Relaxed crystal structures

ZrCo3Ge2 (C2/m), relaxed in r2SCAN:
{"group": "C2/m", "cell": {"a": 15.295, "b": 3.798, "c": 9.096, "beta": 108.27}, "sites": [["Zr", "2a", 0, 0, 0], ["Zr", "4i", 0.153, 0, 0.6932], ["Co", "2d", 0, 0.5, 0.5], ["Co", "4i", 0.0447, 0, 0.3335], ["Co", "4i", 0.2103, 0, 0.3948], ["Co", "4i", 0.3185, 0, 0.021], ["Co", "4i", 0.3811, 0, 0.8117], ["Ge", "4i", 0.2034, 0, 0.1389], ["Ge", "4i", 0.3601, 0, 0.5424], ["Ge", "4i", 0.46, 0, 0.2155]]}

ZrMnCo2As2 (I-42d), relaxed in r2SCAN:
{"group": "I-42d", "cell": {"a": 5.7, "c": 11.465}, "sites": [["Zr", "4a", 0, 0, 0], ["Mn", "4b", 0, 0, 0.5], ["Co", "8d", 0.2598, 0.25, 0.125], ["As", "8c", 0, 0, 0.2505]]}

Zr2MnCo4SnSb2 (P3m1), relaxed in r2SCAN:
{"group": "P3m1", "cell": {"a": 4.266, "c": 10.528}, "sites": [["Mn", "1a", 0, 0, 0], ["Co", "1b", "1/3", "2/3", 0.0783], ["Sb", "1c", "2/3", "1/3", 0.1591], ["Zr", "1b", "1/3", "2/3", 0.3262], ["Co", "1c", "2/3", "1/3", 0.4092], ["Sb", "1a", 0, 0, 0.4949], ["Zr", "1c", "2/3", "1/3", 0.6584], ["Co", "1a", 0, 0, 0.7507], ["Sn", "1b", "1/3", "2/3", 0.8297], ["Co", "1c", "2/3", "1/3", 0.9162]]}

Zr3Mn2Co6GeSb4 (R3m), relaxed in r2SCAN:
{"group": "R3m", "cell": {"a": 4.191, "c": 51.973}, "sites": [["Mn", "3a", 0, 0, 0], ["Co", "3a", 0, 0, 0.3477], ["Sb", "3a", 0, 0, 0.6986], ["Zr", "3a", 0, 0, 0.3996], ["Co", "3a", 0, 0, 0.7496], ["Sb", "3a", 0, 0, 0.1008], ["Zr", "3a", 0, 0, 0.8016], ["Co", "3a", 0, 0, 0.1517], ["Sb", "3a", 0, 0, 0.5029], ["Zr", "3a", 0, 0, 0.2037], ["Co", "3a", 0, 0, 0.5538], ["Sb", "3a", 0, 0, 0.9055], ["Mn", "3a", 0, 0, 0.6024], ["Co", "3a", 0, 0, 0.9547], ["Ge", "3a", 0, 0, 0.2995], ["Co", "3a", 0, 0, 0.6493]]}

Zr7MnCo12CuSn7 (F-43m), relaxed in PBEsol:
{"group": "F-43m", "cell": {"a": 12.08}, "sites": [["Zr", "4a", 0, 0, 0], ["Mn", "4b", 0.5, 0.5, 0.5], ["Zr", "24g", 0.0014, 0.25, 0.25], ["Sn", "4c", 0.25, 0.25, 0.25], ["Cu", "4d", 0.75, 0.75, 0.75], ["Sn", "24f", 0.2458, 0, 0], ["Co", "16e", 0.3841, 0.3841, 0.3841], ["Co", "16e", 0.6228, 0.6228, 0.6228], ["Co", "16e", 0.8706, 0.8706, 0.8706]]}

Zr7MnCo12CuSn7 (F-43m), relaxed in r2SCAN:
{"group": "F-43m", "cell": {"a": 12.204}, "sites": [["Zr", "4a", 0, 0, 0], ["Mn", "4b", 0.5, 0.5, 0.5], ["Zr", "24g", 0.0036, 0.25, 0.25], ["Sn", "4c", 0.25, 0.25, 0.25], ["Cu", "4d", 0.75, 0.75, 0.75], ["Sn", "24f", 0.2462, 0, 0], ["Co", "16e", 0.383, 0.383, 0.383], ["Co", "16e", 0.6241, 0.6241, 0.6241], ["Co", "16e", 0.8699, 0.8699, 0.8699]]}

Zr6MnFeCo9ZnSn6 (P1), relaxed in r2SCAN:
{"group": "P1", "cell": {"a": 7.499, "b": 7.542, "c": 7.569, "alpha": 99.16, "beta": 99.79, "gamma": 99.67}, "sites": [["Zr", "1a", 0, 0, 0], ["Zr", "1a", 0.1309, 0.5892, 0.2862], ["Zr", "1a", 0.4151, 0.7253, 0.8494], ["Zr", "1a", 0.5675, 0.2827, 0.1394], ["Zr", "1a", 0.7212, 0.8711, 0.4169], ["Zr", "1a", 0.8547, 0.4318, 0.6953], ["Mn", "1a", 0.2818, 0.1346, 0.546], ["Fe", "1a", 0.5226, 0.3925, 0.8073], ["Co", "1a", 0.0866, 0.6739, 0.957], ["Co", "1a", 0.2419, 0.2641, 0.2414], ["Co", "1a", 0.399, 0.8266, 0.526], ["Co", "1a", 0.468, 0.6127, 0.172], ["Co", "1a", 0.6725, 0.9616, 0.0909], ["Co", "1a", 0.7431, 0.7554, 0.748], ["Co", "1a", 0.8071, 0.5434, 0.3763], ["Co", "1a", 0.8911, 0.3336, 0.029], ["Co", "1a", 0.9647, 0.1107, 0.678], ["Zn", "1a", 0.7752, 0.6427, 0.0573], ["Sn", "1a", 0.0719, 0.7994, 0.6343], ["Sn", "1a", 0.2101, 0.3591, 0.9177], ["Sn", "1a", 0.3505, 0.9379, 0.2128], ["Sn", "1a", 0.4876, 0.5004, 0.4918], ["Sn", "1a", 0.6353, 0.0785, 0.7713], ["Sn", "1a", 0.9324, 0.2197, 0.3545]]}

Zr7MnCo12ZnInSn6 (F-43m), relaxed in r2SCAN:
{"group": "F-43m", "cell": {"a": 12.22}, "sites": [["Zr", "4a", 0, 0, 0], ["Mn", "4b", 0.5, 0.5, 0.5], ["Zr", "24g", 0.0061, 0.25, 0.25], ["In", "4c", 0.25, 0.25, 0.25], ["Zn", "4d", 0.75, 0.75, 0.75], ["Sn", "24f", 0.2465, 0, 0], ["Co", "16e", 0.3847, 0.3847, 0.3847], ["Co", "16e", 0.6249, 0.6249, 0.6249], ["Co", "16e", 0.871, 0.871, 0.871]]}

Zr6MnCo12ZnAl6 (R-3), relaxed in PBEsol:
{"group": "R-3", "cell": {"a": 10.985, "c": 10.281}, "sites": [["Mn", "3a", 0, 0, 0], ["Zn", "3b", 0, 0, 0.5], ["Zr", "18f", 0.4424, 0.1556, 0.0035], ["Al", "18f", 0.4305, 0.1421, 0.4947], ["Co", "18f", 0.4316, 0.1432, 0.2564], ["Co", "18f", 0.4191, 0.1387, 0.7527]]}

Zr7MnCo12ZnInSn6 (Imm2), relaxed in r2SCAN:
{"group": "Imm2", "cell": {"a": 8.642, "b": 8.658, "c": 12.228}, "sites": [["Zr", "2a", 0, 0, 0], ["Mn", "2a", 0, 0, 0.4961], ["Sn", "2b", 0, 0.5, 0.7491], ["Zn", "2b", 0, 0.5, 0.2499], ["In", "2a", 0, 0, 0.2456], ["Sn", "2a", 0, 0, 0.7528], ["Sn", "8e", 0.2465, 0.2468, -0.0006], ["Zr", "2b", 0, 0.5, 0.5043], ["Zr", "2b", 0, 0.5, 0.9941], ["Zr", "8e", 0.2551, 0.2458, 0.2494], ["Co", "4c", 0.7614, 0, 0.3822], ["Co", "4d", 0, 0.7673, 0.6158], ["Co", "4c", 0.2479, 0, 0.6232], ["Co", "4d", 0, 0.2497, 0.3741], ["Co", "4c", 0.7415, 0, 0.8717], ["Co", "4d", 0, 0.7394, 0.1286]]}

Zr7MnCo12ZnInSn6 (R3m), relaxed in r2SCAN:
{"group": "R3m", "cell": {"a": 8.67, "c": 21.248}, "sites": [["Mn", "3a", 0, 0, -0.0016], ["Zr", "9b", 0.4991, 0.5009, 0.0045], ["Zn", "3a", 0, 0, 0.2513], ["Sn", "9b", 0.4999, 0.5001, 0.247], ["Co", "3a", 0, 0, 0.3743], ["Co", "9b", 0.5101, 0.4899, 0.3702], ["Zr", "3a", 0, 0, 0.4975], ["Zr", "9b", 0.5035, 0.4965, 0.4986], ["Co", "3a", 0, 0, 0.6253], ["Co", "9b", 0.4999, 0.5001, 0.625], ["In", "3a", 0, 0, 0.753], ["Sn", "9b", 0.4978, 0.5022, 0.7521], ["Co", "3a", 0, 0, 0.8797], ["Co", "9b", 0.4978, 0.5022, 0.8795]]}
